Relaxed structures: PbTiO3/KTa0.5Sb0.5O3 on SrTiO3(001)

Each layer is strained to the substrate's lattice, and an alloy is one ordered cell. In a superlattice, the layers' middles were held while the interfaces relaxed.

A superlattice of the two layers (K11O72Pb13Sb5Ta6Ti13), relaxed in r2SCAN:
120
Lattice="5.524 0 0 0 5.524 0 -0.0006 -0.0022 47.7669" pbc="T T T"
Ta 5.523 0.004 0.038
Ti 2.761 2.768 0.107
O 0 0.001 2.013
K 2.762 0.002 1.98
K 0 2.764 1.98
O 2.762 2.763 2.005
Sb 0 0.001 4.012
O 1.379 1.38 4
O 4.145 1.38 3.999
Ta 2.762 2.763 4.005
O 1.379 4.146 4
O 4.145 4.146 3.999
O 0 0 6.004
K 2.762 0 6.004
K 0 2.762 6.004
O 2.762 2.762 6.005
Ta 0 0 8.001
O 1.382 1.384 8
O 4.14 1.382 8.001
Sb 2.762 2.762 8.001
O 1.384 4.142 8
O 4.141 4.14 8.001
O 0 0 9.999
K 2.762 0 10.001
K 0 2.762 10.001
O 2.761 2.762 10.003
Sb 0 0 12.001
O 1.378 1.38 12.001
O 4.144 1.378 12.001
Ta 2.762 2.762 12.001
O 1.379 4.146 12.001
O 4.146 4.144 12
K 2.762 0 14.001
O 5.523 0 14.003
K 0 2.762 14.001
O 2.762 2.762 13.999
Ta -0.001 0 15.999
O 1.382 1.382 15.998
O 4.141 1.382 15.999
Sb 2.761 2.762 16.001
O 1.382 4.142 15.998
O 4.141 4.142 15.999
O 0 0 18.002
K 2.761 0 17.998
K -0.001 2.762 17.999
O 2.761 2.762 17.994
Sb 5.523 0 20.002
O 1.382 1.376 20.003
O 4.14 1.375 20.003
Ta 2.761 2.762 20.005
O 1.383 4.149 20.003
O 4.14 4.149 20.003
O 5.522 0 21.989
O 2.762 2.762 21.987
K -0.001 2.762 22.07
Pb 2.762 0 22.22
Ti 0 0 23.996
O 1.389 1.374 24.006
O 4.109 1.35 24.007
Ti 2.761 2.762 23.997
O 1.412 4.174 24.004
O 4.133 4.151 24.01
O 0.004 0.001 25.965
Pb 2.761 0 25.979
Pb -0.001 2.762 25.962
O 2.757 2.761 25.976
O 4.244 1.481 27.944
Ti 2.761 2.762 27.949
O 1.278 4.042 27.949
Ti -0.001 0 27.952
O 1.477 1.283 27.956
O 4.046 4.241 27.95
Pb 2.762 -0.001 29.936
O 5.52 -0.001 29.93
Pb -0.001 2.761 29.928
O 2.765 2.761 29.931
Ti -0.001 -0.001 31.911
O 4.037 1.275 31.914
O 1.275 1.485 31.909
Ti 2.761 2.761 31.911
O 4.247 4.037 31.914
O 1.485 4.247 31.909
O 0.003 -0.001 33.893
Pb 2.761 -0.001 33.893
Pb 0 2.761 33.893
O 2.757 2.761 33.893
Ti -0.001 -0.001 35.875
O 1.485 1.275 35.878
O 4.247 1.485 35.873
Ti 2.761 2.761 35.875
O 1.275 4.037 35.878
O 4.037 4.247 35.873
Pb 2.762 -0.001 37.857
O 5.519 -0.001 37.857
Pb -0.001 2.761 37.857
O 2.765 2.761 37.857
Ti -0.001 -0.002 39.812
O 4.035 1.266 39.837
O 1.266 1.488 39.833
O 4.257 4.035 39.838
O 1.488 4.257 39.833
Ti 2.761 2.76 39.862
O 0.002 0 41.818
Pb 2.761 0.002 41.805
Pb -0.001 2.764 41.805
O 2.758 2.759 41.797
Ti -0.001 0.005 43.748
O 1.479 1.272 43.796
O 4.247 1.476 43.794
O 1.274 4.042 43.794
O 4.045 4.245 43.792
Ti 2.76 2.768 43.854
Pb 2.76 0.01 45.743
O 2.762 2.758 45.746
Pb 5.522 2.769 45.743
O -0.001 5.52 45.786
O 1.383 1.398 47.729
O 4.122 1.38 47.729
O 1.4 4.139 47.73
O 4.143 4.12 47.73
